Relaxed structures from a DFT study of these cases:
- (cyclopentadienyl)trimethoxohafnium adsorbed on a full inhibitor layer of acetic acid (bound by AcOH + OH* → C2H3O2* + H2O; 3.4 per nm²) on amorphous SiO2 with 4.1 OH per nm²
- the reaction O-H* + HfCp(OMe)3 → O-Hf(C5H5)(OMe)2* + MeOH (HfCp(OMe)3 = (cyclopentadienyl)trimethoxohafnium) at a full inhibitor layer of acetic acid (bound by AcOH + OH* → C2H3O2* + H2O; 3.4 per nm²) on amorphous SiO2 with 4.1 OH per nm²
- the reaction [C2H3O2]* + HfCp(OMe)3 → OMe* + [C2H3O2]Hf(C5H5)(OMe)2 (HfCp(OMe)3 = (cyclopentadienyl)trimethoxohafnium) at a full inhibitor layer of acetic acid (bound by AcOH + OH* → C2H3O2* + H2O; 3.4 per nm²) on amorphous SiO2 with 4.1 OH per nm²
- (cyclopentadienyl)trimethoxohafnium adsorbed on a full inhibitor layer of acetic acid (bound by AcOH + OH* → C2H3O2* + H2O; 3.4 per nm²), less one molecule per cell, on amorphous SiO2 with 4.1 OH per nm²
- the reaction O-H* + HfCp(OMe)3 → O-Hf(C5H5)(OMe)2* + MeOH (HfCp(OMe)3 = (cyclopentadienyl)trimethoxohafnium) at a full inhibitor layer of acetic acid (bound by AcOH + OH* → C2H3O2* + H2O; 3.4 per nm²), less one molecule per cell, on amorphous SiO2 with 4.1 OH per nm²
- the reaction [C2H3O2]* + HfCp(OMe)3 → OMe* + [C2H3O2]Hf(C5H5)(OMe)2 (HfCp(OMe)3 = (cyclopentadienyl)trimethoxohafnium) at a full inhibitor layer of acetic acid (bound by AcOH + OH* → C2H3O2* + H2O; 3.4 per nm²), less one molecule per cell, on amorphous SiO2 with 4.1 OH per nm²

They can include metastable forms and reference structures, such as a clean host or a free molecule. Learned potentials proposed many of the starting structures, and made any amorphous part.

A slab (C18H36HfO68Si29), relaxed in r2SCAN+rVV10 with the first 34 atoms held:
152
Lattice="12.0481 0 0 -0.1842 12.0409 0 0 0 30" pbc="T T F"
H 6.495 8.504 6
H 1.397 2.37 6.221
H 5.891 4.253 6.189
H 11.44 11.547 6.235
O 0.269 11.591 6.618
O 0.771 2.226 6.933
O 8.161 3.645 7.092
H 10.633 4.226 7.212
Si 6.606 3.958 7.436
Si 6.571 8.685 7.449
Si 0.771 0.764 7.654
O 7.192 10.182 7.744
H 2.94 4.14 7.884
Si 9.444 3.98 8.027
O 5.941 2.668 8.148
O 7.549 7.546 8.092
O 5.076 8.57 8.086
O 2.237 0.405 8.21
O 6.488 5.182 8.481
O 9.145 0.083 8.704
O 11.695 0.874 8.784
O 9.067 5.368 8.81
O 3.884 10.753 8.875
O 9.703 2.679 8.951
Si 7.654 6.183 8.968
Si 7.948 10.878 9.001
Si 3.326 0.06 9.346
Si 10.2 1.178 9.301
Si 4.285 9.267 9.312
O 8.806 9.659 9.647
O 2.968 8.441 9.835
O 6.863 11.426 10.101
O 5.329 9.28 10.562
O 2.308 11.819 10.685
Si 3.007 4.298 9.331
O 3.013 5.893 9.465
O 4.471 1.163 9.658
Si 5.352 2.518 9.652
O 4.377 3.747 9.99
O 1.803 3.589 10.154
O 7.319 6.444 10.528
Si 2.851 7.022 10.579
O 6.548 2.641 10.746
O 10.333 1.103 10.907
Si 9.203 9.474 11.218
O 1.414 6.777 11.291
O 10.687 9.987 11.507
O 11.74 3.279 11.559
O 4.141 7.035 11.581
Si 1.311 3.308 11.677
O 9.011 7.961 11.738
Si 7.107 11.483 11.708
O 9.045 3.178 11.762
Si 10.461 2.372 11.92
Si 4.972 8.406 11.921
Si 7.599 2.462 11.955
Si 7.675 7.077 11.965
Si 1.987 0.276 12.136
O 7.903 0.881 12.072
O 8.189 10.371 12.09
O 1.96 1.913 12.223
O 0.298 11.804 12.306
O 6.416 7.966 12.511
O 1.732 4.567 12.644
O 5.864 11.261 12.725
Si 1.185 6.107 12.76
Si 11.418 10.604 12.813
O 4.002 9.235 12.904
O 7.964 5.943 13.074
O 2.738 11.578 13.229
O 11.718 6.087 13.348
O 10.742 1.828 13.411
O 7.024 2.869 13.421
O 0.222 9.365 13.398
O 1.929 7.186 13.73
O 10.326 11.259 13.855
H 5.539 4.903 14.022
Si 3.332 10.265 13.972
H 5.496 6.648 14.134
Si 10.223 0.712 14.437
Si 1.132 8.458 14.397
Si 5.873 11.378 14.361
Si 8.561 5.675 14.549
O 9.159 4.182 14.608
Si 7.314 1.948 14.736
C 5.268 5.734 14.679
O 6.114 0.878 14.781
O 8.687 1.089 14.778
H 4.216 5.697 14.938
Si 11.313 6.432 14.905
O 9.717 6.751 14.924
O 2.278 9.469 14.911
O 7.155 10.484 14.896
O 4.513 10.77 14.94
H 3.047 3.149 15.05
O 0.917 0.106 15.294
O 0.063 7.775 15.415
H 9.399 3.871 15.508
H 9.472 9.619 15.618
H 1.437 3.22 15.724
O 7.429 5.891 15.735
O 11.685 5.148 15.798
O 10.941 0.839 15.923
C 6.109 5.687 15.904
C 2.49 3.089 15.988
O 7.127 2.842 16.087
C 0.166 0.451 16.174
C 7.634 10.545 16.171
H 8.303 8.544 16.348
H 5.729 8.589 16.255
C 8.721 9.551 16.405
H 2.66 2.122 16.452
O 2.823 5.409 16.47
C 2.908 4.213 16.878
O 5.702 5.508 17.035
O 7.197 11.322 16.982
O 9.064 3.227 17.143
C 7.908 2.876 17.199
C 11.617 5.123 17.231
C 5.247 8.74 17.234
H 4.858 9.761 17.248
O 4.226 7.82 17.42
H 9.163 9.709 17.385
H 11.68 4.081 17.541
C 0.496 0.51 17.627
H 10.657 5.515 17.582
H 0.394 5.691 17.66
H 1.51 0.16 17.796
H 0.386 1.536 17.984
O 3.371 4.006 18.048
H 6.024 8.659 18.007
H 1.69 8.76 18.154
H 11.647 11.944 18.188
H 7.143 1.337 18.374
C 7.185 2.43 18.415
H 6.158 2.792 18.391
Hf 3.731 6.206 18.384
H 0.19 7.908 18.582
O 1.903 6.79 18.722
C 1.252 8.018 18.835
H 7.71 2.743 19.313
H 6.696 6.86 19.333
H 5.857 4.367 19.803
C 5.785 6.586 19.842
H 1.316 8.409 19.86
C 5.342 5.27 20.085
C 4.801 7.474 20.337
H 4.826 8.551 20.267
C 4.083 5.34 20.728
C 3.759 6.705 20.892
H 3.47 4.499 21.016
H 2.842 7.088 21.312

A slab (C9H22O64Si29), relaxed in r2SCAN+rVV10 with the first 34 atoms held:
124
Lattice="12.0481 0 0 -0.1842 12.0409 0 0 0 30" pbc="T T F"
H 6.495 8.504 6
H 1.397 2.37 6.221
H 5.891 4.253 6.189
H 11.44 11.547 6.235
O 0.269 11.591 6.618
O 0.771 2.226 6.933
O 8.161 3.645 7.092
H 10.633 4.226 7.212
Si 6.606 3.958 7.436
Si 6.571 8.685 7.449
Si 0.771 0.764 7.654
O 7.192 10.182 7.744
H 2.94 4.14 7.884
Si 9.444 3.98 8.027
O 5.941 2.668 8.148
O 7.549 7.546 8.092
O 5.076 8.57 8.086
O 2.237 0.405 8.21
O 6.488 5.182 8.481
O 9.145 0.083 8.704
O 11.695 0.874 8.784
O 9.067 5.368 8.81
O 3.884 10.753 8.875
O 9.703 2.679 8.951
Si 7.654 6.183 8.968
Si 7.948 10.878 9.001
Si 3.326 0.06 9.346
Si 10.2 1.178 9.301
Si 4.285 9.267 9.312
O 8.806 9.659 9.647
O 2.968 8.441 9.835
O 6.863 11.426 10.101
O 5.329 9.28 10.562
O 2.308 11.819 10.685
Si 3.003 4.295 9.33
O 2.994 5.89 9.475
O 4.472 1.164 9.659
Si 5.354 2.519 9.656
O 4.373 3.748 9.988
O 1.796 3.582 10.146
O 7.306 6.455 10.52
Si 2.848 7.026 10.582
O 6.539 2.646 10.765
O 10.338 1.101 10.906
Si 9.198 9.471 11.216
O 1.41 6.802 11.305
O 10.686 9.987 11.486
O 11.741 3.279 11.575
O 4.136 7.035 11.583
Si 1.313 3.306 11.671
O 9.005 7.96 11.736
Si 7.106 11.48 11.712
O 9.046 3.174 11.761
Si 10.46 2.367 11.923
Si 4.974 8.403 11.922
Si 7.601 2.458 11.966
Si 7.667 7.074 11.962
Si 1.996 0.283 12.136
O 7.907 0.877 12.064
O 8.193 10.371 12.093
O 1.968 1.918 12.221
O 0.305 11.811 12.292
O 6.408 7.954 12.522
O 1.738 4.572 12.631
O 5.877 11.256 12.746
Si 1.189 6.109 12.761
Si 11.434 10.599 12.779
O 3.998 9.233 12.902
O 7.966 5.919 13.039
O 2.751 11.583 13.226
O 0.267 9.358 13.322
O 10.737 1.816 13.412
O 7.058 2.848 13.449
O 11.735 6.076 13.378
O 1.943 7.166 13.756
O 10.369 11.233 13.858
H 5.651 4.816 13.994
Si 3.344 10.273 13.968
H 5.123 6.463 14.297
Si 10.241 0.684 14.435
Si 1.139 8.471 14.362
Si 5.885 11.366 14.387
Si 8.552 5.699 14.529
O 9.201 4.226 14.59
O 6.129 0.867 14.81
O 8.701 1.031 14.773
Si 7.345 1.919 14.762
C 5.225 5.475 14.752
Si 11.273 6.489 14.91
O 9.692 6.814 14.868
O 2.275 9.48 14.901
O 7.149 10.459 14.935
H 0.248 3.622 15.002
O 4.521 10.749 14.955
H 4.248 5.115 15.061
O 0.999 0.424 15.207
O 0.052 7.828 15.381
H 9.44 3.903 15.488
O 7.413 5.943 15.678
H 9.423 9.557 15.717
H 1.47 4.675 15.768
O 10.959 0.81 15.92
C 0.458 4.267 15.861
C 6.123 5.577 15.943
O 11.538 5.301 15.963
C 0.232 0.6 16.121
O 7.202 2.81 16.123
C 7.597 10.529 16.225
H 8.219 8.518 16.442
C 8.657 9.517 16.493
H 0.403 3.676 16.774
O 7.156 11.325 17.012
O 9.207 3.183 17.058
O 5.784 5.413 17.08
C 8.032 2.929 17.192
H 9.086 9.679 17.478
C 0.587 0.597 17.571
H 1.665 0.641 17.693
H 0.025 11.714 18.015
H 0.091 1.421 18.084
H 6.855 1.757 18.485
C 7.321 2.745 18.481
H 6.525 3.49 18.538
H 8.01 2.851 19.313

A molecule (C9H14HfO4), relaxed in r2SCAN+rVV10:
28
C9H14HfO4
C -2.664 0.609 -2.629
C -1.574 0.468 -1.618
O -1.74 0.857 -0.422
O -0.465 -0.069 -1.927
H -3.282 -0.292 -2.591
H -2.248 0.691 -3.63
H -3.296 1.461 -2.392
Hf 0.339 0.227 0.14
C 0.615 -2.275 0.259
C 1.373 -1.707 1.308
C 0.472 -1.117 2.23
C -0.84 -1.318 1.747
C -0.75 -2.025 0.525
H 1.011 -2.768 -0.616
H 2.45 -1.699 1.382
H 0.745 -0.582 3.127
H -1.748 -0.953 2.202
H -1.579 -2.307 -0.106
C -0.347 2.53 2.223
O 0.34 1.791 1.259
H -1.378 2.723 1.907
H -0.374 1.997 3.182
H 0.151 3.491 2.384
C 2.988 0.036 -1.62
O 2.035 0.515 -0.722
H 3.452 -0.887 -1.247
H 3.778 0.779 -1.761
H 2.535 -0.177 -2.595

A slab (C16H34HfO67Si29), relaxed in r2SCAN+rVV10 with the first 34 atoms held:
147
Lattice="12.0481 0 0 -0.1842 12.0409 0 0 0 27.5" pbc="T T F"
H 6.495 8.504 6
H 1.397 2.37 6.221
H 5.891 4.253 6.189
H 11.44 11.547 6.235
O 0.269 11.591 6.618
O 0.771 2.226 6.933
O 8.161 3.645 7.092
H 10.633 4.226 7.212
Si 6.606 3.958 7.436
Si 6.571 8.685 7.449
Si 0.771 0.764 7.654
O 7.192 10.182 7.743
H 2.94 4.14 7.884
Si 9.444 3.98 8.027
O 5.941 2.668 8.148
O 7.549 7.546 8.092
O 5.076 8.57 8.086
O 2.237 0.405 8.21
O 6.488 5.182 8.481
O 9.145 0.083 8.704
O 11.695 0.874 8.784
O 9.067 5.368 8.81
O 3.884 10.753 8.875
O 9.703 2.679 8.951
Si 7.654 6.183 8.968
Si 7.948 10.878 9
Si 3.326 0.06 9.347
Si 10.2 1.178 9.301
Si 4.285 9.267 9.312
O 8.806 9.659 9.647
O 2.968 8.441 9.835
O 6.863 11.426 10.101
O 5.329 9.28 10.562
O 2.308 11.819 10.685
Si 2.987 4.308 9.333
O 2.984 5.901 9.481
O 4.468 1.167 9.661
Si 5.345 2.527 9.657
O 4.355 3.749 9.983
O 1.776 3.614 10.162
O 7.303 6.463 10.515
Si 2.832 7.032 10.595
O 6.513 2.666 10.783
O 10.345 1.086 10.904
Si 9.213 9.474 11.217
O 1.394 6.812 11.314
O 10.705 9.983 11.502
O 11.691 3.302 11.556
O 4.13 7.041 11.588
Si 1.259 3.344 11.676
O 9.003 7.964 11.74
Si 7.117 11.483 11.71
O 9.027 3.169 11.762
Si 10.438 2.354 11.916
Si 4.977 8.403 11.916
O 7.905 0.888 12.034
Si 7.58 2.461 11.979
Si 7.672 7.069 11.959
Si 2.015 0.299 12.135
O 8.212 10.384 12.09
O 1.899 1.932 12.213
O 0.385 11.715 12.412
O 6.408 7.942 12.526
O 1.651 4.597 12.665
Si 1.153 6.167 12.798
Si 11.436 10.533 12.838
O 5.9 11.268 12.757
O 4.008 9.279 12.86
O 7.974 5.885 13.005
O 2.847 11.707 13.23
O 10.744 1.802 13.398
O 0.149 9.238 13.433
O 7.044 2.829 13.475
O 11.752 6.287 13.487
O 2.045 7.197 13.722
Si 3.385 10.335 13.921
O 10.397 11.225 13.89
H 5.288 6.297 14.026
H 5.469 4.555 14.054
Si 1.212 8.446 14.376
Si 5.923 11.356 14.4
Si 10.263 0.677 14.464
Si 8.581 5.551 14.464
H 10.138 3.924 14.627
O 9.182 4.044 14.556
O 8.687 0.968 14.696
C 5.184 5.416 14.661
Si 7.373 1.89 14.781
O 2.248 9.602 14.795
O 6.145 0.848 14.857
H 1.925 3.012 14.882
O 9.737 6.586 14.885
O 7.164 10.406 14.914
O 4.548 10.744 14.95
H 4.154 5.328 14.998
Si 11.334 6.401 15.183
O 11.902 4.745 15.347
O 0.288 7.721 15.523
O 7.409 5.706 15.593
H 9.338 9.273 15.605
C 6.081 5.541 15.847
O 11.025 0.862 15.873
H 0.682 2.372 15.943
C 1.486 3.107 15.88
C 0.96 4.489 16.022
H 4.418 8.077 16.103
O 7.25 2.759 16.168
C 7.638 10.406 16.198
H 11.527 10.183 16.295
H 8.073 8.347 16.385
C 8.611 9.298 16.417
H 10.476 1.355 16.51
H 2.255 2.922 16.625
O 1.537 5.354 16.68
O 5.711 5.536 16.989
O 11.11 6.438 16.965
O 2.585 7.947 17.009
O 7.273 11.214 17.011
H 10.007 4.682 17.111
C 3.942 8.263 17.074
H 0.919 10.785 17.136
O 9.177 2.355 17.268
C 8.025 2.727 17.276
H 4.081 9.322 17.314
C -0.062 10.316 17.284
H 9.109 9.407 17.377
H 9.126 6.18 17.495
C 10.084 5.665 17.58
Hf 0.917 7.372 17.78
H 4.457 7.648 17.819
H 11.353 11.012 17.843
O 0.054 9.104 17.969
H 6.962 4.245 18.294
C 7.308 3.225 18.479
H 6.415 2.619 18.638
H 10.322 5.52 18.631
H 2.991 5.395 19.08
H 7.96 3.175 19.346
H 0.431 4.632 19.307
C 2.184 5.988 19.482
C 0.83 5.599 19.578
C 2.28 7.333 19.912
H 3.177 7.933 19.924
C 0.091 6.704 20.075
H 11.077 6.739 20.268
C 0.992 7.767 20.288
H 0.726 8.762 20.607

A slab (C16H34HfO67Si29), relaxed in r2SCAN+rVV10 with the first 34 atoms held:
147
Lattice="12.0481 0 0 -0.1842 12.0409 0 0 0 27.5" pbc="T T F"
H 6.495 8.504 6
H 1.397 2.37 6.221
H 5.891 4.253 6.189
H 11.44 11.547 6.235
O 0.269 11.591 6.618
O 0.771 2.226 6.933
O 8.161 3.645 7.092
H 10.633 4.226 7.212
Si 6.606 3.958 7.436
Si 6.571 8.685 7.449
Si 0.771 0.764 7.654
O 7.192 10.182 7.743
H 2.94 4.14 7.884
Si 9.444 3.98 8.027
O 5.941 2.668 8.148
O 7.549 7.546 8.092
O 5.076 8.57 8.086
O 2.237 0.405 8.21
O 6.488 5.182 8.481
O 9.145 0.083 8.704
O 11.695 0.874 8.784
O 9.067 5.368 8.81
O 3.884 10.753 8.875
O 9.703 2.679 8.951
Si 7.654 6.183 8.968
Si 7.948 10.878 9
Si 3.326 0.06 9.347
Si 10.2 1.178 9.301
Si 4.285 9.267 9.312
O 8.806 9.659 9.647
O 2.968 8.441 9.835
O 6.863 11.426 10.101
O 5.329 9.28 10.562
O 2.308 11.819 10.685
Si 3.003 4.301 9.327
O 3.014 5.896 9.47
O 4.473 1.162 9.661
Si 5.353 2.52 9.659
O 4.369 3.745 9.988
O 1.787 3.591 10.131
O 7.308 6.464 10.519
Si 2.848 7.024 10.584
O 6.531 2.649 10.777
O 10.346 1.105 10.904
Si 9.2 9.485 11.218
O 1.417 6.77 11.305
O 10.68 10.023 11.499
O 11.739 3.287 11.572
O 4.135 7.044 11.59
Si 1.311 3.313 11.658
O 9.01 7.971 11.739
Si 7.11 11.493 11.712
O 9.043 3.183 11.761
Si 10.458 2.371 11.924
Si 4.97 8.413 11.925
Si 7.603 2.462 11.973
Si 7.667 7.09 11.955
Si 2.009 0.286 12.133
O 7.925 0.885 12.051
O 8.183 10.372 12.095
O 1.966 1.918 12.192
O 0.331 11.803 12.367
O 6.409 7.965 12.522
O 1.765 4.558 12.622
Si 1.23 6.093 12.782
Si 11.421 10.6 12.815
O 5.885 11.301 12.758
O 4.006 9.261 12.897
O 7.961 5.932 13.033
O 2.773 11.615 13.232
O 10.73 1.818 13.406
O 11.766 6.048 13.395
O 0.207 9.327 13.356
O 7.059 2.833 13.466
O 1.967 7.213 13.712
O 10.389 11.252 13.901
H 5.24 6.33 14.045
Si 3.356 10.296 13.974
H 5.608 4.623 14.176
Si 1.149 8.472 14.36
Si 5.908 11.373 14.399
Si 10.275 0.708 14.487
O 9.195 4.22 14.548
Si 8.551 5.699 14.512
H 3.54 1.609 14.68
C 5.222 5.48 14.73
O 8.706 1.026 14.776
Si 7.368 1.919 14.784
O 6.153 0.865 14.877
Si 11.3 6.486 14.899
O 9.716 6.784 14.865
O 2.259 9.514 14.874
O 7.176 10.446 14.909
H 1.819 1.939 14.951
O 4.547 10.744 14.955
H 4.201 5.3 15.058
H 9.577 3.907 15.386
O 0.102 7.78 15.406
C 2.771 1.72 15.451
O 1.605 4.977 15.613
O 7.424 5.935 15.673
H 9.434 9.547 15.735
O 11.088 0.85 15.873
C 6.081 5.783 15.912
O 11.472 5.263 16.013
H 3.033 2.592 16.061
O 2.66 0.558 16.216
O 7.229 2.827 16.161
C 7.558 10.434 16.219
C 0.63 4.691 16.265
H 8.236 8.441 16.383
H 10.685 1.459 16.505
C 8.644 9.45 16.481
H 4.646 8.852 16.692
H 0.628 2.693 16.95
O 9.324 2.937 16.966
O 5.686 5.922 17.036
O 7.035 11.149 17.037
C 8.125 3.061 17.143
H 3.278 7.911 17.314
C 0.592 3.699 17.38
C 3.928 8.769 17.515
H 9.035 9.589 17.485
H 11.291 10.986 17.471
H 5.672 1.036 17.56
O 3.174 9.936 17.631
H 1.487 3.818 17.99
H 11.74 3.796 17.979
Hf 2.674 11.753 17.956
H 3.728 2.786 18.181
H 6.985 4.467 18.215
H 0.158 9.656 18.214
C 5 0.971 18.401
C 7.501 3.522 18.406
H 4.485 8.564 18.436
C 11.841 10.68 18.367
O 0.851 11.567 18.621
C 3.951 1.873 18.714
H 6.741 2.809 18.731
H 8.263 3.652 19.168
H 11.146 10.671 19.214
H 5.425 11.092 19.33
C 4.768 11.949 19.33
C 3.252 1.363 19.83
C 3.864 0.141 20.207
H 2.38 1.799 20.294
H 3.365 11.542 21.017

A slab (C16H34HfO67Si29), relaxed in r2SCAN+rVV10 with the first 34 atoms held:
147
Lattice="12.0481 0 0 -0.1842 12.0409 0 0 0 27.5" pbc="T T F"
H 6.495 8.504 6
H 1.397 2.37 6.221
H 5.891 4.253 6.189
H 11.44 11.547 6.235
O 0.269 11.591 6.618
O 0.771 2.226 6.933
O 8.161 3.645 7.092
H 10.633 4.226 7.212
Si 6.606 3.958 7.436
Si 6.571 8.685 7.449
Si 0.771 0.764 7.654
O 7.192 10.182 7.743
H 2.94 4.14 7.884
Si 9.444 3.98 8.027
O 5.941 2.668 8.148
O 7.549 7.546 8.092
O 5.076 8.57 8.086
O 2.237 0.405 8.21
O 6.488 5.182 8.481
O 9.145 0.083 8.704
O 11.695 0.874 8.784
O 9.067 5.368 8.81
O 3.884 10.753 8.875
O 9.703 2.679 8.951
Si 7.654 6.183 8.968
Si 7.948 10.878 9
Si 3.326 0.06 9.347
Si 10.2 1.178 9.301
Si 4.285 9.267 9.312
O 8.806 9.659 9.647
O 2.968 8.441 9.835
O 6.863 11.426 10.101
O 5.329 9.28 10.562
O 2.308 11.819 10.685
Si 2.988 4.312 9.334
O 2.98 5.904 9.481
O 4.466 1.169 9.662
Si 5.344 2.528 9.655
O 4.357 3.752 9.981
O 1.78 3.621 10.171
O 7.303 6.467 10.509
Si 2.828 7.033 10.599
O 6.514 2.669 10.779
O 10.34 1.086 10.904
Si 9.22 9.483 11.216
O 1.387 6.805 11.318
O 11.694 3.296 11.548
O 10.713 9.987 11.513
O 4.125 7.037 11.591
Si 1.262 3.342 11.681
O 9.011 7.973 11.731
Si 7.119 11.488 11.71
O 9.027 3.175 11.763
Si 10.435 2.357 11.911
Si 7.679 7.08 11.947
Si 4.98 8.396 11.917
O 7.9 0.896 12.041
Si 7.575 2.47 11.979
Si 2.023 0.297 12.139
O 8.226 10.4 12.086
O 1.909 1.934 12.22
O 0.384 11.731 12.411
O 6.415 7.941 12.509
O 1.63 4.595 12.682
Si 1.141 6.169 12.807
Si 11.438 10.549 12.846
O 5.907 11.266 12.759
O 4.003 9.277 12.85
O 8.009 5.883 12.968
O 2.842 11.693 13.24
O 10.74 1.821 13.401
O 7.041 2.846 13.473
O 11.74 6.294 13.508
O 0.163 9.264 13.451
O 2.04 7.199 13.721
Si 3.402 10.325 13.927
O 10.405 11.25 13.898
Si 8.585 5.551 14.433
Si 1.226 8.458 14.378
Si 5.944 11.348 14.402
Si 10.256 0.699 14.467
H 10.164 3.949 14.596
O 9.206 4.059 14.59
H 4.632 5.41 14.64
O 8.686 1.004 14.717
Si 7.354 1.904 14.772
O 2.28 9.584 14.823
O 6.143 0.847 14.855
O 9.708 6.617 14.875
O 7.249 10.474 14.891
O 4.574 10.726 14.947
H 1.918 3.139 15.051
Si 11.308 6.463 15.195
O 11.888 4.838 15.449
O 7.276 5.503 15.431
C 6.257 6.407 15.514
O 6.459 7.592 15.474
O 0.318 7.73 15.534
C 4.925 5.743 15.642
O 11.004 0.889 15.888
H 8.771 8.665 15.863
H 0.645 2.46 16.046
C 1.444 3.202 16.035
H 4.169 6.428 16.02
H 9.668 10.153 16.112
O 7.211 2.762 16.169
C 0.901 4.578 16.192
C 7.561 10.375 16.215
H 4.998 4.848 16.261
C 8.8 9.581 16.449
H 10.45 1.401 16.504
H 4.432 8.688 16.652
H 2.184 2.996 16.802
O 1.426 5.423 16.915
O 11.01 6.605 16.979
O 6.89 10.915 17.06
C 8.015 2.89 17.23
H 9.862 4.892 17.223
O 2.61 7.906 17.204
O 9.145 2.456 17.29
H 8.978 6.439 17.309
C 3.672 8.795 17.429
H 3.331 9.835 17.421
H 8.908 9.366 17.509
C 9.908 5.928 17.567
H 11.5 11.268 17.593
Hf 0.802 7.539 17.829
O 0.126 9.343 17.768
H 7.09 4.642 17.974
C 7.349 3.645 18.334
H 4.152 8.597 18.396
C 11.791 10.546 18.359
H 6.416 3.146 18.6
H 10.018 5.923 18.648
H 0.566 10.981 18.939
H 10.939 10.402 19.036
H 8.002 3.709 19.198
H 11.936 5.004 19.491
H 2.518 5.472 19.464
C 0.363 5.942 19.736
C 1.754 6.181 19.739
C 11.759 7.151 20.088
C 1.963 7.533 20.089
H 10.695 7.311 20.173
H 2.918 8.032 20.151
C 0.705 8.127 20.31
H 0.528 9.159 20.569

A slab (C8H20O64Si29), relaxed in r2SCAN+rVV10 with the first 34 atoms held:
121
Lattice="12.0481 0 0 -0.1842 12.0409 0 0 0 27.5" pbc="T T F"
H 6.495 8.504 6
H 1.397 2.37 6.221
H 5.891 4.253 6.189
H 11.44 11.547 6.235
O 0.269 11.591 6.618
O 0.771 2.226 6.933
O 8.161 3.645 7.092
H 10.633 4.226 7.212
Si 6.606 3.958 7.436
Si 6.571 8.685 7.449
Si 0.771 0.764 7.654
O 7.192 10.182 7.743
H 2.94 4.14 7.884
Si 9.444 3.98 8.027
O 5.941 2.668 8.148
O 7.549 7.546 8.092
O 5.076 8.57 8.086
O 2.237 0.405 8.21
O 6.488 5.182 8.481
O 9.145 0.083 8.704
O 11.695 0.874 8.784
O 9.067 5.368 8.81
O 3.884 10.753 8.875
O 9.703 2.679 8.951
Si 7.654 6.183 8.968
Si 7.948 10.878 9
Si 3.326 0.06 9.347
Si 10.2 1.178 9.301
Si 4.285 9.267 9.312
O 8.806 9.659 9.647
O 2.968 8.441 9.835
O 6.863 11.426 10.101
O 5.329 9.28 10.562
O 2.308 11.819 10.685
Si 3.005 4.297 9.329
O 2.999 5.891 9.482
O 4.476 1.164 9.667
Si 5.359 2.522 9.661
O 4.376 3.748 9.989
O 1.796 3.567 10.128
O 7.31 6.466 10.52
Si 2.84 7.026 10.591
O 6.554 2.671 10.77
O 10.332 1.083 10.904
Si 9.209 9.487 11.215
O 1.41 6.782 11.317
O 10.694 10.014 11.482
O 11.752 3.25 11.571
O 4.133 7.044 11.59
Si 1.327 3.306 11.661
O 9.013 7.974 11.732
Si 7.105 11.478 11.713
Si 10.494 2.317 11.939
O 9.075 3.163 11.858
Si 4.962 8.416 11.923
O 7.912 0.879 12.027
Si 7.597 2.449 11.985
Si 7.661 7.11 11.953
Si 2.012 0.289 12.136
O 8.198 10.377 12.094
O 1.986 1.919 12.211
O 0.325 11.818 12.342
O 6.405 7.987 12.518
O 1.762 4.566 12.602
Si 1.225 6.097 12.795
Si 11.435 10.599 12.795
O 5.887 11.277 12.763
O 3.987 9.267 12.883
O 7.947 5.973 13.05
O 0.254 9.347 13.327
O 2.751 11.621 13.262
O 10.761 1.788 13.428
O 11.759 6.056 13.403
O 7.068 2.835 13.474
H 9.265 3.889 13.657
O 1.971 7.22 13.715
O 10.397 11.23 13.881
Si 3.353 10.289 13.974
H 5.277 6.336 14.068
H 5.622 4.625 14.201
Si 1.156 8.48 14.359
Si 5.899 11.372 14.409
Si 10.257 0.672 14.495
Si 8.546 5.731 14.531
O 9.211 4.254 14.551
O 8.679 0.993 14.692
O 6.117 0.872 14.848
Si 7.354 1.9 14.799
C 5.241 5.486 14.75
Si 11.302 6.495 14.916
O 9.719 6.801 14.89
O 2.266 9.517 14.899
O 7.154 10.453 14.945
O 4.532 10.745 14.961
H 4.215 5.313 15.068
O 0.091 7.811 15.393
O 1.598 4.94 15.45
O 7.441 5.929 15.704
H 9.417 9.504 15.715
O 10.994 0.795 15.917
C 6.092 5.773 15.941
O 11.518 5.299 16.038
O 7.259 2.82 16.148
C 0.66 4.662 16.162
C 7.63 10.535 16.23
H 10.475 1.343 16.535
H 8.193 8.512 16.483
C 8.663 9.498 16.502
H 0.342 2.667 16.718
O 7.226 11.363 17.002
O 5.698 5.903 17.063
O 9.202 2.434 17.232
C 8.072 2.856 17.241
C 0.653 3.598 17.202
H 9.115 9.673 17.474
H 1.659 3.459 17.589
H -0.058 3.816 17.994
H 7.16 4.524 18.176
C 7.404 3.485 18.41
H 6.456 2.981 18.6
H 8.052 3.429 19.278
